Relaxed structures from a DFT study of a Si dangling bond (backed by one Ge, one O and one Si) near the interface of HfO2/SiO2 on Si0.75Ge0.25(001) strained to Si

They can include metastable forms and reference structures, such as a clean host or a free molecule. Learned potentials proposed many of the starting structures, and made any amorphous part.

A reaction's end (Ge22H5Hf33O130Si100, charge +1), relaxed in HSE06:
290
Lattice="10.8885 0 0 0 10.8885 0 1.0626 -0.3853 38.1647" pbc="T T T"
O 2.836 2.762 0.125
Si 4.043 3.854 0.237
O 8.306 8.138 0.173
Si 9.474 9.266 0.213
Si 1.59 1.743 0.34
Si 1.995 7.061 0.295
Si 4.061 9.394 0.292
Si 7.201 6.981 0.413
Si 7.493 1.799 0.501
Si 9.127 3.565 0.507
Si 0.24 8.133 1.51
Si 8.509 0.048 1.642
Ge 2.82 0.056 1.56
Si 5.669 2.77 1.624
Si 3.064 5.507 1.641
Ge 5.577 8.178 1.64
Ge 0.055 2.748 1.776
Ge 8.293 5.386 1.751
Si 4.288 1.373 2.95
Ge 1.547 4.215 2.997
Si 9.804 6.787 2.969
Si 1.509 9.518 2.98
Ge 7.01 9.615 2.973
Si 6.902 4.088 3.147
Si 4.324 6.802 3.118
Si 9.754 1.287 3.184
Ge 8.392 8.157 4.347
Si 5.603 0.039 4.38
Ge 2.919 2.737 4.357
Si 8.334 2.709 4.43
Si 0.192 5.506 4.442
Si 2.902 8.198 4.373
Si 5.638 5.47 4.521
Si 0.247 10.838 4.476
Si 1.575 1.367 5.802
Si 6.964 1.365 5.757
Si 4.244 4.104 5.787
Si 9.72 4.092 5.778
Si 7.031 6.829 5.823
Si 1.558 6.855 5.759
Si 4.274 9.547 5.77
Si 9.729 9.516 5.776
Ge 8.343 -0.001 7.137
Ge 5.596 2.715 7.145
Si 2.954 0.045 7.161
Si 11.081 2.729 7.154
Ge 2.895 5.481 7.163
Si 8.397 5.468 7.166
Ge 11.057 8.148 7.172
Si 5.646 8.192 7.161
Si 9.723 1.369 8.522
Si 1.522 4.103 8.54
Ge 6.984 4.119 8.539
Si 4.311 6.819 8.543
Ge 1.557 9.576 8.542
Si 4.274 1.37 8.586
Si 9.71 6.791 8.592
Si 6.993 9.531 8.559
Si 5.672 0.024 9.924
Si 11.02 0.01 9.912
Ge 8.338 2.691 9.946
Si 2.924 2.799 9.891
Si 11.079 5.442 9.944
Si 5.621 5.468 9.947
Ge 2.953 8.178 9.948
Si 8.35 8.173 9.93
Si 1.542 1.403 11.135
Si 4.279 4.118 11.344
Si 9.688 4.106 11.28
Si 1.547 6.804 11.312
Si 6.977 6.833 11.288
Si 9.679 9.534 11.333
Si 4.364 9.558 11.284
Si 6.976 1.334 11.39
Ge 2.942 0.1 12.499
Ge 11.013 2.64 12.56
Si 5.617 2.726 12.735
Ge 8.302 5.436 12.701
Si 2.978 5.571 12.698
Ge 5.674 8.19 12.748
Si 11.102 8.191 12.66
Si 8.311 -0.053 12.772
Ge 1.621 4.052 13.888
Si 1.631 9.6 13.877
Si 4.269 1.32 14.061
Si 9.726 1.268 14.059
Si 9.686 6.937 14.068
Si 6.906 4.084 14.157
Si 4.23 6.932 14.196
Ge 7.015 9.523 14.352
Si 10.687 5.056 14.895
Si 0.515 0.16 15.304
Si 2.64 2.455 15.263
Si 8.572 2.857 15.285
Si 3.255 8.796 15.349
Si 5.048 10.431 15.398
Si 5.807 5.758 15.466
O 1.52 1.377 15.725
O 9.7 4.043 15.66
Si 8.204 7.847 15.667
O 7.057 6.724 15.885
H 2.182 5.794 16.398
O 3.073 3.258 16.59
O 8.114 2.13 16.658
O 11.173 10.245 16.71
H 5.288 -0.023 16.802
H 1.971 6.35 16.848
O 2.488 8.705 16.82
O 5.085 5.422 16.879
O 8.897 8.066 17.128
Si 1.278 9.385 17.689
O 6.446 3.546 17.989
O 10.127 5.903 18.03
Si 7.825 2.714 18.149
Si 2.585 3.358 18.136
O 1.057 3.943 18.192
Si 5.298 4.647 18.279
Si 9.82 7.471 18.342
O 11.241 8.238 18.343
O 9.2 3.5 18.544
O 2.678 1.891 18.763
O 3.809 4.217 18.784
Si 10.497 4.482 18.761
O 1.95 10.274 18.846
O 7.429 1.537 19.147
O 5.953 5.548 19.444
Si 2.059 0.754 19.716
O 9.056 7.668 19.771
O 0.559 1.269 20.064
O 6.654 10.079 20.125
O 10.673 4.732 20.325
Si 7.519 0.548 20.416
O 9.118 0.266 20.566
O 2.924 0.563 21.048
Si 6.382 5.181 20.97
Si 10.369 1.027 21.219
O 7.823 4.526 21.233
Si 9.215 7.966 21.37
Hf 5.995 8.801 21.467
O 5.274 4.158 21.592
O 6.378 6.658 21.653
O 10.38 8.932 21.72
O 7.076 1.195 21.812
O 3.247 5.755 21.825
O 10.02 2.415 22.049
Hf 9.713 4.46 21.984
O 4.149 8.224 22.01
O 9.327 6.566 22.23
O 7.868 8.55 22.167
O 2.858 3.14 22.336
O 1.558 7.698 22.304
Si 3.886 4.367 22.36
O 10.995 0.264 22.501
Si 3.02 7.188 22.523
O 5.407 10.259 22.744
Hf 3.142 1.031 22.967
O 11.279 4.798 23.294
Hf 0.693 9.226 23.278
O 2.584 9.949 23.443
Hf 7.579 6.635 23.482
Hf 6.578 0.843 23.706
O 4.897 1.943 23.746
O 1.571 1.812 23.869
O 3.837 4.605 24.009
O 6.47 5.014 23.979
Hf 10.427 1.535 24.123
O 8.854 4.857 24.089
O 8.4 1.98 24.166
O 3.354 7.216 24.194
O 5.882 7.614 24.188
Hf 1.84 3.825 24.335
Hf 4.438 9.192 24.293
O 11.457 7.822 24.808
Hf 10.421 6.026 24.885
O 8.726 7.434 24.937
O 10.638 10.604 24.897
Hf 5.041 5.92 25.147
O 6.211 10.151 25.063
O 3.704 0.333 25.213
Hf 7.495 3.607 25.174
O 11.002 3.065 25.416
O 1.375 5.481 25.604
O 6.575 1.674 25.698
Hf 4.539 2.19 25.881
O 2.71 2.999 26.045
O 5.582 4.008 26.082
Hf 2.151 7.312 26.167
O 3.705 8.771 26.184
O 6.695 6.264 26.482
O 3.75 6.025 26.662
O 8.603 9.76 26.681
O 9.787 5.99 26.76
Hf 6.819 -0.256 26.928
Hf 8.299 7.574 26.942
O 1.453 0.767 27.014
O 1.276 9.113 27.028
Hf 10.522 10.42 26.951
O 7.983 3.749 27.067
Hf 3.012 10.464 27.071
O 9.926 1.451 27.198
Hf 0.933 2.704 27.321
O 4.689 0.881 27.504
O 6.506 8.807 27.725
Hf 6.509 4.912 28.055
O 1.935 6.89 28.22
O 9.973 7.925 28.177
O 7.259 1.13 28.348
O 10.384 3.907 28.359
Hf 8.87 2.491 28.54
O 2.242 3.773 28.476
O 4.909 3.662 28.612
Hf 3.373 5.46 28.647
O 8.023 6.168 28.7
Hf 9.955 5.85 28.905
O 5.214 6.383 29.003
O 2.767 9.709 29.028
O 10.619 10.319 29.029
Hf 0.829 8.502 29.135
Hf 5.595 1.873 29.365
O 0.919 1.859 29.516
O 7.296 3.459 29.568
Hf 5.768 8.32 29.554
O 5.401 10.469 29.804
O 3.73 1.498 30.058
O 11.062 6.929 30.271
O 9.265 1.862 30.427
Hf 2.354 2.96 30.361
O 2.893 5.095 30.531
O 7.378 8.203 30.539
Hf 10.891 0.476 30.742
Hf 3.606 10.355 30.679
O 9.542 4.638 30.915
O 0.904 9.349 31.042
O 4.41 8.471 31.056
O 5.855 2.485 31.405
Hf 7.928 3.231 31.558
O 1.945 0.838 31.761
O 1.064 3.678 31.822
Si 10.584 4.485 32.127
Si 7.715 8.399 32.104
O 3.511 3.379 32.219
O 7.075 4.911 32.25
Hf 11.161 7.855 32.3
O 9.88 0.086 32.436
O 2.399 7.205 32.422
O 9.173 7.838 32.364
O 7.466 9.943 32.483
Hf 2.518 5.179 32.614
Si 4.829 2.59 32.673
O 7.818 1.699 32.797
O 11.243 5.802 32.773
O 6.509 7.581 32.92
O 3.216 9.832 32.859
O 4.25 1.113 33.045
Si 8.413 0.238 33.086
Si 2.744 0.465 33.149
O 4.733 5.944 33.105
Hf 4.058 7.944 33.122
O 9.778 3.575 33.238
Si 6.38 5.932 33.253
O 5.425 3.301 34.014
O 11.19 8.698 34.1
O 1.921 0.773 34.467
O 2.44 5.189 34.577
O 8.267 0.054 34.71
O 7.187 5.834 34.669
Si 9.985 3.418 34.894
O 3.422 7.598 34.981
O 11.509 2.87 35.248
O 8.8 2.484 35.433
O 9.629 4.89 35.444
O 9.266 7.445 35.421
O 3.486 2.514 35.508
Si 5.109 2.773 35.537
Si 10.761 8.118 35.53
Si 1.954 1.94 35.597
Si 8.487 6.043 35.626
Si 2.446 6.437 35.597
Si 7.808 1.225 35.716
O 6.198 1.553 35.669
O 11.832 6.968 35.897
O 5.438 3.757 36.801
O 10.809 9.186 36.788
O 1.862 1.244 37.059
O 2.851 5.863 37.07
O 7.869 5.975 37.128
O 8.111 0.766 37.228
H 5.779 9.586 37.257
H 10.689 3.62 37.359
O 4.002 7.921 37.994
